Relaxed crystal structures

Cr(CO2)(C2O4) (Cmcm), relaxed in r2SCAN+U+rVV10:
{"group": "Cmcm", "cell": {"a": 5.559, "b": 12.001, "c": 9.568}, "sites": [["Cr", "4a", 0, 0, 0], ["C", "4c", 0, 0.2044, 0.25], ["C", "8g", 0.1405, 0.4631, 0.25], ["O", "8f", 0, 0.204, 0.1285], ["O", "16h", 0.2378, 0.4649, 0.1325]]}

Cr(CO2)(C2O4) (R-3), relaxed in r2SCAN+U+rVV10:
{"group": "R-3", "cell": {"a": 8.99, "c": 12.856}, "sites": [["Cr", "6c", 0, 0, 0.3208], ["C", "18f", 0.5478, -0.0046, 0.048], ["O", "18f", 0.6463, 0.1347, 0.0928], ["O", "18f", 0.5194, 0.8488, 0.0734]]}

Cr(CO2)(C2O4) (C2/c), relaxed in r2SCAN+U+rVV10:
{"group": "I2/a", "cell": {"a": 8.879, "b": 9.163, "c": 13.092, "beta": 82.16}, "sites": [["Cr", "8f", -0.0158, 0.6639, 0.3364], ["C", "8f", 0.5442, 0.06, 0.0228], ["C", "8f", 0.2249, 0.8292, 0.259], ["C", "8f", 0.2108, 0.2753, 0.8023], ["O", "8f", 0.5906, 1.0315, 0.107], ["O", "8f", 0.5631, 0.176, 0.9721], ["O", "8f", 0.3218, 0.9254, 0.2284], ["O", "8f", 0.2806, 0.2538, 0.8784], ["O", "8f", 0.0919, 0.85, 0.302], ["O", "8f", 0.0828, 0.3333, 0.8031]]}

Cr2(CO3)3 (P-3c1), relaxed in r2SCAN+U+rVV10:
{"group": "P-3c1", "cell": {"a": 4.594, "c": 14.908}, "sites": [["Cr", "4d", "1/3", "2/3", 0.3377], ["C", "2a", 0, 0, 0.25], ["C", "4d", "2/3", "1/3", 0.4058], ["O", "6f", 0.2795, 0, 0.25], ["O", "12g", 0.3965, 0.3504, 0.4054]]}

Cr(CO2)(C2O4) (P-1), relaxed in r2SCAN+U+rVV10:
{"group": "P-1", "cell": {"a": 4.5, "b": 4.493, "c": 47.744, "alpha": 91.82, "beta": 87.46, "gamma": 120.01}, "sites": [["C", "2i", 0.3332, 0, -0.0001], ["C", "2i", 0.3333, 0.3335, 0], ["C", "2i", 0.0001, 0.3335, 0], ["C", "2i", 0.3074, 0.0088, 0.0641], ["O", "2i", 0.3149, 0.728, 0.0643], ["O", "2i", 0.0193, 1.0012, 0.0643], ["O", "2i", 0.5879, 0.2972, 0.0643], ["Cr", "2i", 0.6322, 0.6788, 0.0858], ["C", "2i", -0.0456, 0.3495, 0.1139], ["O", "2i", 0.239, 0.3495, 0.1139], ["O", "2i", -0.0456, 0.6344, 0.1139], ["O", "2i", 0.6697, 0.0645, 0.1139], ["Cr", "2i", 0.2766, 0.0201, 0.142], ["C", "2i", 0.6016, 0.6901, 0.1638], ["O", "2i", 0.3216, 0.6984, 0.1636], ["O", "2i", 0.5931, 0.4011, 0.1636], ["O", "2i", 0.8903, 0.9704, 0.1636], ["C", "2i", 0.2468, 0.0316, 0.2222], ["O", "2i", 0.5267, 1.0231, 0.2224], ["O", "2i", 0.2553, 0.3205, 0.2224], ["O", "2i", -0.0419, 0.7513, 0.2225], ["Cr", "2i", 0.5717, 0.7015, 0.244], ["C", "2i", -0.1062, 0.3721, 0.2721], ["O", "2i", 0.6091, 0.3718, 0.272], ["O", "2i", -0.1059, 0.0873, 0.272], ["O", "2i", 0.1787, 0.657, 0.2722], ["Cr", "2i", 0.2157, 0.0426, 0.3002], ["C", "2i", 0.541, 0.7114, 0.322], ["O", "2i", 0.5332, 0.9916, 0.3214], ["O", "2i", 0.8282, 0.7175, 0.3214], ["O", "2i", 0.2603, 0.4221, 0.3223], ["C", "2i", 0.9681, 0.3259, 0.3807], ["O", "2i", 0.8248, 0.0338, 0.3757], ["O", "2i", 0.1128, 0.6183, 0.3859], ["C", "2i", 0.5913, 0.6158, 0.4288], ["O", "2i", 0.4572, 0.3389, 0.4194], ["O", "2i", 0.7252, 0.8924, 0.4381], ["C", "2i", 0.1955, 0.8688, 0.4763], ["O", "2i", 0.0588, 0.5875, 0.468], ["O", "2i", 0.3324, 0.1503, 0.4846]]}

Cr(CO2)(C2O4) (Pnnn), relaxed in r2SCAN+U+rVV10:
{"group": "Pnnn", "origin": 1, "cell": {"a": 6.353, "b": 6.678, "c": 15.422}, "sites": [["Cr", "4k", 0, 0, 0.1686], ["C", "4g", 0.1205, 0, 0], ["C", "8m", 0.294, 0.1637, 0.2767], ["O", "8m", 0.2085, -0.0185, 0.0724], ["O", "8m", 0.2196, -0.007, 0.2608], ["O", "8m", 0.0674, 0.2917, 0.1688]]}

Cr(CO2)(C2O4) (R-3c), relaxed in r2SCAN+U+rVV10:
{"group": "R-3c", "cell": {"a": 8.273, "c": 26.795}, "sites": [["Cr", "6a", 0, 0, 0.25], ["Cr", "6b", 0, 0, 0], ["C", "36f", 0.0186, 0.4005, 0.1058], ["O", "36f", 0.0556, 0.2088, 0.0454], ["O", "36f", 0.0997, 0.54, 0.3774]]}
